Relaxed structures from a DFT study of hexafluoroacetylacetone (enol) adsorbed on bare NiSi(010), in the setting Pnma, whose b is the shortest axis

They can include metastable forms and reference structures, such as a clean host or a free molecule. Learned potentials proposed many of the starting structures, and made any amorphous part.

A slab (C5F6H2Ni40O2Si40), relaxed in r2SCAN+rVV10 with the first 32 atoms held:
95
Lattice="10.1792 0 0 0 11.0949 0 0 0 28" pbc="T T F"
Si 4.181 0.468 5
Si 9.271 0.468 5
Si 1.636 2.305 5
Si 6.726 2.305 5
Ni 5.048 3.819 5
Ni 10.138 3.819 5
Ni 2.503 4.502 5
Ni 7.593 4.502 5
Si 4.181 6.016 5
Si 9.271 6.016 5
Si 1.636 7.853 5
Si 6.726 7.853 5
Ni 5.048 9.367 5
Ni 10.138 9.367 5
Ni 2.503 10.049 5
Ni 7.593 10.049 5
Ni 2.586 1.046 6.674
Ni 7.676 1.046 6.674
Ni 0.041 1.728 6.674
Ni 5.131 1.728 6.674
Si 3.453 3.242 6.674
Si 8.543 3.242 6.674
Si 0.908 5.079 6.674
Si 5.998 5.079 6.674
Ni 2.586 6.593 6.674
Ni 7.676 6.593 6.674
Ni 0.041 7.276 6.674
Ni 5.131 7.276 6.674
Si 3.453 8.79 6.674
Si 8.543 8.79 6.674
Si 0.908 10.627 6.674
Si 5.998 10.627 6.674
Si 4.154 5.848 8.209
Si 9.274 5.831 8.178
Si 1.659 8.007 8.199
Si 6.7 8.031 8.179
Ni 10.129 3.725 8.35
Ni 10.111 9.446 8.342
Si 9.251 0.524 8.361
Si 4.182 0.588 8.438
Si 1.647 2.212 8.398
Si 6.724 2.206 8.432
Ni 5.028 3.716 8.4
Ni 2.453 4.386 8.42
Ni 7.562 4.396 8.373
Ni 5.009 9.482 8.377
Ni 2.5 10.141 8.366
Ni 7.562 10.15 8.376
Ni 7.667 6.628 9.569
Ni 0.042 7.255 9.579
Ni 5.108 7.263 9.645
Ni 2.551 6.589 9.687
Si 5.96 5.175 9.899
Si 3.404 8.703 9.93
Si 8.521 8.71 9.887
Si 0.785 5.136 10.007
Ni 0.026 1.649 10.062
Si 0.939 10.541 10.134
Ni 2.553 1.068 10.214
Si 3.444 3.245 10.216
Si 8.716 3.365 10.18
Si 6.081 10.596 10.173
Ni 7.689 1.126 10.261
Ni 5.133 1.69 10.295
Ni 7.579 4.995 11.425
Ni 2.407 4.791 11.495
Si 9.307 6.559 11.545
Si 6.816 7.512 11.524
Ni 10.101 8.934 11.479
Ni 5.044 8.993 11.471
Si 4.148 0.032 11.596
Si 6.819 2.797 11.632
Ni 5.006 4.121 11.574
Si 4.216 6.313 11.555
Si 1.739 7.503 11.62
Ni 2.429 9.725 11.604
Ni 7.593 9.738 11.588
Si 9.334 0.102 11.66
Si 1.399 2.614 11.665
Ni 9.971 4.318 11.953
O 9.773 0.893 13.122
H 8.4 1.719 13.342
C 0.622 1.869 13.324
O 7.88 2.579 13.301
C 8.873 3.599 13.545
C 0.044 3.22 13.674
F 1.965 0.112 14.163
H 0.653 3.827 14.337
F 7.131 5.06 14.264
C 1.514 1.347 14.434
F 2.581 2.154 14.597
C 8.329 4.555 14.589
F 9.174 5.572 14.797
F 0.876 1.284 15.615
F 8.171 3.911 15.761

A slab (C5F6H2Ni40O2Si40), relaxed in r2SCAN+rVV10 with the first 32 atoms held:
95
Lattice="10.1792 0 0 0 11.0949 0 0 0 28" pbc="T T F"
Si 4.181 0.468 5
Si 9.271 0.468 5
Si 1.636 2.305 5
Si 6.726 2.305 5
Ni 5.048 3.819 5
Ni 10.138 3.819 5
Ni 2.503 4.502 5
Ni 7.593 4.502 5
Si 4.181 6.016 5
Si 9.271 6.016 5
Si 1.636 7.853 5
Si 6.726 7.853 5
Ni 5.048 9.367 5
Ni 10.138 9.367 5
Ni 2.503 10.049 5
Ni 7.593 10.049 5
Ni 2.586 1.046 6.674
Ni 7.676 1.046 6.674
Ni 0.041 1.728 6.674
Ni 5.131 1.728 6.674
Si 3.453 3.242 6.674
Si 8.543 3.242 6.674
Si 0.908 5.079 6.674
Si 5.998 5.079 6.674
Ni 2.586 6.593 6.674
Ni 7.676 6.593 6.674
Ni 0.041 7.276 6.674
Ni 5.131 7.276 6.674
Si 3.453 8.79 6.674
Si 8.543 8.79 6.674
Si 0.908 10.627 6.674
Si 5.998 10.627 6.674
Si 4.176 5.831 8.186
Si 9.267 5.838 8.181
Si 1.628 8.037 8.184
Si 6.722 8.031 8.185
Si 4.169 0.57 8.408
Si 9.264 0.585 8.431
Si 1.621 2.209 8.405
Si 6.723 2.197 8.433
Ni 5.028 3.711 8.382
Ni 10.118 3.718 8.372
Ni 2.464 4.387 8.383
Ni 7.557 4.398 8.353
Ni 5.013 9.478 8.38
Ni 10.102 9.485 8.382
Ni 2.482 10.152 8.385
Ni 7.582 10.154 8.363
Ni 2.572 6.61 9.592
Ni 7.668 6.611 9.601
Ni 0.032 7.253 9.601
Ni 5.122 7.254 9.598
Si 0.86 5.164 9.915
Si 5.964 5.162 9.904
Si 3.406 8.687 9.915
Si 8.506 8.705 9.903
Ni 2.547 1.094 10.191
Ni 0.037 1.691 10.25
Ni 5.095 1.679 10.228
Si 3.466 3.302 10.202
Si 8.6 3.316 10.162
Si 0.9 10.588 10.2
Si 6.114 10.555 10.176
Ni 7.669 1.115 10.274
Ni 7.565 4.95 11.486
Ni 2.453 4.96 11.483
Ni 5.043 8.918 11.46
Ni 10.086 8.934 11.483
Si 4.12 11.045 11.457
Si 6.684 2.772 11.596
Ni 4.977 4.191 11.602
Ni 10.061 4.19 11.618
Si 4.263 6.418 11.564
Si 9.359 6.434 11.588
Si 1.693 7.429 11.565
Si 6.829 7.426 11.585
Ni 2.4 9.667 11.609
Ni 7.55 9.654 11.628
Si 9.236 0.095 11.743
Si 1.597 2.729 11.72
O 2.033 2.249 13.275
C 9.557 0.79 13.57
O 9.333 2.203 13.563
C 1.85 1.118 13.965
C 0.723 0.4 14.087
F 7.248 0.425 14.082
F 4.217 0.993 14.136
C 8.501 0.191 14.509
H 9.523 2.537 14.452
F 8.639 9.956 14.645
H 0.782 10.59 14.678
C 3.063 0.788 14.808
F 3.06 10.615 15.235
F 8.597 0.732 15.743
F 3.113 1.585 15.89

A slab (C5F6H2Ni40O2Si40), relaxed in rev-vdW-DF2 with the first 32 atoms held:
95
Lattice="10.2708 0 0 0 11.1947 0 0 0 28.252" pbc="T T F"
Si 4.219 0.472 5.045
Si 9.354 0.472 5.045
Si 1.651 2.326 5.045
Si 6.787 2.326 5.045
Ni 5.093 3.853 5.045
Ni 10.229 3.853 5.045
Ni 2.526 4.543 5.045
Ni 7.661 4.543 5.045
Si 4.219 6.07 5.045
Si 9.354 6.07 5.045
Si 1.651 7.924 5.045
Si 6.787 7.924 5.045
Ni 5.093 9.451 5.045
Ni 10.229 9.451 5.045
Ni 2.526 10.139 5.045
Ni 7.661 10.139 5.045
Ni 2.609 1.055 6.734
Ni 7.745 1.055 6.734
Ni 0.041 1.744 6.734
Ni 5.177 1.744 6.734
Si 3.484 3.271 6.734
Si 8.62 3.271 6.734
Si 0.916 5.125 6.734
Si 6.052 5.125 6.734
Ni 2.609 6.652 6.734
Ni 7.745 6.652 6.734
Ni 0.041 7.341 6.734
Ni 5.177 7.341 6.734
Si 3.484 8.869 6.734
Si 8.62 8.869 6.734
Si 0.916 10.723 6.734
Si 6.052 10.723 6.734
Si 4.219 5.92 8.277
Si 9.31 5.937 8.306
Si 1.615 8.063 8.278
Si 6.801 8.053 8.303
Si 4.2 0.535 8.438
Ni 5.09 3.773 8.419
Ni 10.203 3.771 8.443
Ni 2.498 4.457 8.419
Ni 5.073 9.539 8.441
Ni 10.188 9.539 8.422
Ni 2.498 10.22 8.431
Ni 7.65 10.225 8.435
Si 9.341 0.578 8.51
Si 6.781 2.23 8.484
Si 1.621 2.259 8.459
Ni 7.622 4.433 8.498
Ni 2.596 6.67 9.716
Ni 5.18 7.33 9.74
Ni 0.017 7.31 9.796
Ni 7.723 6.67 9.856
Si 0.901 5.174 9.991
Si 3.447 8.77 9.967
Si 8.597 8.816 10.02
Si 5.97 5.184 10.075
Ni 2.593 1.104 10.203
Ni 5.146 1.69 10.204
Si 3.588 3.387 10.217
Si 0.961 10.668 10.218
Si 6.079 10.671 10.249
Ni 7.719 1.084 10.325
Si 8.697 3.266 10.267
Ni 0.069 1.672 10.366
Si 4.05 0.075 11.635
Ni 7.622 4.766 11.555
Ni 2.507 4.964 11.567
Ni 5.01 9.102 11.591
Ni 10.213 9.133 11.595
Ni 0.023 4.04 11.69
Si 9.446 6.224 11.674
Si 4.265 6.502 11.681
Si 1.655 7.5 11.698
Si 6.872 7.709 11.725
Ni 2.42 9.724 11.675
Ni 7.608 9.89 11.695
Si 9.342 0.102 11.782
Si 1.868 2.638 11.83
Si 6.649 2.637 11.757
Ni 4.985 4.25 11.942
O 4.051 1.008 13.225
H 5.044 1.331 13.43
C 3.17 2.194 13.396
O 6.203 2.217 13.447
C 4.038 3.405 13.613
C 5.451 3.407 13.722
H 3.524 4.21 14.146
F 1.614 0.751 14.472
F 7.418 4.524 14.496
C 2.363 1.865 14.659
C 6.123 4.257 14.784
F 1.526 2.888 14.955
F 5.479 5.434 14.959
F 3.149 1.649 15.739
F 6.112 3.604 15.975

A slab (C5F6H2Ni40O2Si40), relaxed in vdW-DF2 with the first 32 atoms held:
95
Lattice="10.5823 0 0 0 11.5342 0 0 0 29.1088" pbc="T T F"
Si 4.347 0.486 5.198
Si 9.638 0.486 5.198
Si 1.701 2.396 5.198
Si 6.992 2.396 5.198
Ni 5.248 3.97 5.198
Ni 10.54 3.97 5.198
Ni 2.602 4.68 5.198
Ni 7.894 4.68 5.198
Si 4.347 6.254 5.198
Si 9.638 6.254 5.198
Si 1.701 8.164 5.198
Si 6.992 8.164 5.198
Ni 5.248 9.738 5.198
Ni 10.54 9.738 5.198
Ni 2.602 10.447 5.198
Ni 7.894 10.447 5.198
Ni 2.688 1.087 6.938
Ni 7.98 1.087 6.938
Ni 0.043 1.796 6.938
Ni 5.334 1.796 6.938
Si 3.59 3.37 6.938
Si 8.881 3.37 6.938
Si 0.944 5.28 6.938
Si 6.236 5.28 6.938
Ni 2.688 6.854 6.938
Ni 7.98 6.854 6.938
Ni 0.043 7.564 6.938
Ni 5.334 7.564 6.938
Si 3.59 9.138 6.938
Si 8.881 9.138 6.938
Si 0.944 11.048 6.938
Si 6.236 11.048 6.938
Si 4.318 0.49 8.64
Si 4.335 6.176 8.593
Si 9.569 6.199 8.619
Si 1.64 8.233 8.579
Si 6.989 8.21 8.629
Si 9.6 0.514 8.685
Si 1.679 2.392 8.668
Si 6.979 2.377 8.683
Ni 5.268 3.964 8.655
Ni 10.544 3.959 8.651
Ni 2.608 4.62 8.678
Ni 7.885 4.601 8.733
Ni 5.263 9.799 8.695
Ni 10.522 9.794 8.658
Ni 7.909 10.441 8.655
Ni 2.598 10.464 8.654
Ni 2.635 6.892 10.169
Ni 5.314 7.538 10.229
Si 0.919 5.331 10.309
Ni 10.57 7.497 10.292
Si 3.563 9.029 10.278
Ni 5.325 1.729 10.42
Si 3.732 3.391 10.444
Si 6.157 5.341 10.423
Ni 7.935 6.888 10.37
Si 8.885 9.074 10.367
Si 0.956 11.1 10.4
Si 6.314 11.08 10.446
Ni 2.662 1.173 10.463
Ni 7.963 1.162 10.531
Ni 0.042 1.715 10.473
Si 8.983 3.325 10.454
Ni 7.84 4.679 11.823
Ni 2.603 4.844 11.757
Ni 5.191 9.651 11.811
Ni 2.51 10.251 11.839
Si 4.211 0.199 11.887
Ni 0.064 3.987 11.945
Ni 10.542 9.682 11.868
Ni 7.889 10.358 11.948
Si 9.658 6.096 12.015
Si 4.237 6.447 12.038
Si 1.681 8.099 12.041
Si 9.637 0.285 12.116
Si 6.844 2.593 12.09
Si 6.984 8.232 12.069
Si 1.977 2.639 12.204
Ni 5.147 4.266 12.264
O 4.124 0.974 13.616
C 3.291 2.226 13.833
O 6.396 2.201 13.79
H 5.067 1.171 13.92
C 4.22 3.391 14.062
C 5.632 3.377 14.121
H 3.742 4.215 14.577
F 7.641 4.525 14.82
F 1.648 0.83 14.898
C 2.474 1.907 15.099
C 6.343 4.239 15.157
F 1.689 2.981 15.435
F 5.695 5.431 15.368
F 3.262 1.615 16.185
F 6.387 3.581 16.367
